Relaxed surfaces of W6N18Sc2Si6Cs (Amm2)

Miller indices refer to the conventional cell with roughly a = 37.6 Å, b = 8.7 Å, c = 5.0 Å. A slab's termination, or an adsorbate's site, needn't be the most stable one. Unless it was free, the lattice is the bulk crystal's, which may come from another functional.

A (100) slab (4 Cs, 72 N, 8 Sc, 24 Si and 24 W atoms), relaxed in r2SCAN with the first 106 atoms held:
132
Lattice="5.0371 0 0 0.0002 8.7243 0 0 0 54.0509" pbc="T T F"
N 2.53 1.432 13.691
N 0.013 2.887 13.691
N 2.532 4.339 13.69
N 0.012 5.794 13.691
N 2.532 7.249 13.691
N 0.014 8.701 13.69
W 4.21 1.432 14.936
W 1.692 2.886 14.936
W 4.21 4.34 14.936
W 1.692 5.794 14.936
W 4.211 7.248 14.936
W 1.692 8.702 14.936
N 2.53 1.432 16.181
N 0.013 2.887 16.181
N 2.532 4.339 16.181
N 0.012 5.794 16.181
N 2.532 7.249 16.181
N 0.014 8.701 16.181
Si 2.529 1.432 17.903
Si 0.014 2.888 17.903
Si 2.533 4.338 17.903
Si 0.01 5.794 17.903
Si 2.533 7.25 17.903
Si 0.014 8.7 17.903
N 0.849 1.432 18.426
N 3.373 2.883 18.426
N 0.854 4.343 18.426
N 3.367 5.794 18.426
N 0.854 7.245 18.426
N 3.373 8.705 18.426
Cs 4.194 1.46 21.682
Cs 1.676 5.822 21.682
N 5.029 0.014 24.911
N 2.516 1.465 24.903
N 5.029 2.916 24.903
N 2.511 4.376 24.911
N 5.035 5.827 24.903
N 2.511 7.278 24.903
Si 3.349 0.009 25.438
Si 0.837 1.466 25.438
Si 3.352 2.919 25.438
Si 0.831 4.371 25.438
Si 3.355 5.828 25.438
Si 0.833 7.281 25.438
N 3.342 0.01 27.152
N 0.839 1.473 27.152
N 3.356 2.912 27.152
N 0.823 4.372 27.152
N 3.358 5.835 27.152
N 0.838 7.274 27.152
W 1.66 0.011 28.412
W 4.198 1.454 28.411
W 1.679 2.93 28.412
W 4.179 4.373 28.412
W 1.679 5.816 28.411
W 4.198 7.292 28.412
N 3.327 0.011 29.679
N 0.846 1.486 29.679
N 3.365 2.897 29.679
N 0.808 4.373 29.679
N 3.365 5.849 29.679
N 0.846 7.259 29.679
Sc 2.512 1.465 31.107
Sc 5.031 2.919 31.107
Sc 5.031 5.827 31.107
Sc 2.513 7.281 31.107
N 1.705 0.01 32.49
N 4.175 1.492 32.49
N 1.657 2.891 32.49
N 4.224 4.373 32.49
N 1.657 5.855 32.49
N 4.176 7.253 32.49
W 3.38 0.01 33.771
W 0.82 1.441 33.771
W 3.338 2.943 33.771
W 0.861 4.373 33.771
W 3.338 5.803 33.771
W 0.82 7.305 33.771
N 1.705 0.01 35.052
N 4.175 1.492 35.052
N 1.657 2.891 35.052
N 4.224 4.373 35.052
N 1.657 5.855 35.052
N 4.176 7.253 35.052
Sc 2.512 1.465 36.436
Sc 5.031 2.919 36.436
Sc 5.031 5.827 36.436
Sc 2.513 7.281 36.436
N 3.327 0.011 37.863
N 0.846 1.486 37.863
N 3.365 2.897 37.863
N 0.808 4.373 37.863
N 3.365 5.849 37.863
N 0.846 7.259 37.863
W 1.66 0.011 39.13
W 4.198 1.454 39.131
W 1.679 2.93 39.13
W 4.179 4.373 39.13
W 1.679 5.816 39.131
W 4.198 7.292 39.13
N 3.342 0.01 40.39
N 0.839 1.473 40.39
N 3.356 2.912 40.39
N 0.823 4.372 40.39
N 3.358 5.835 40.39
N 0.838 7.274 40.39
Cs 2.407 1.491 8.193
N 0.858 1.432 11.448
N 3.368 2.881 11.448
N 3.368 8.707 11.449
N 0.853 4.339 11.457
N 3.37 5.794 11.46
N 0.853 7.249 11.457
Si 2.532 1.432 11.98
Si 0.014 2.889 11.962
Si 2.53 4.343 11.962
Si 0.012 5.794 11.959
Si 2.53 7.245 11.962
Si 0.014 8.699 11.962
Si 3.352 0.014 42.113
Si 0.835 1.466 42.116
Si 3.354 2.914 42.113
Si 0.831 4.369 42.112
Si 3.352 5.828 42.093
Si 0.833 7.283 42.112
N 5.031 0.009 42.622
N 2.513 1.465 42.626
N 5.031 2.92 42.629
N 2.516 4.378 42.63
N 5.025 5.827 42.639
N 2.516 7.275 42.638
Cs 3.438 5.842 45.798
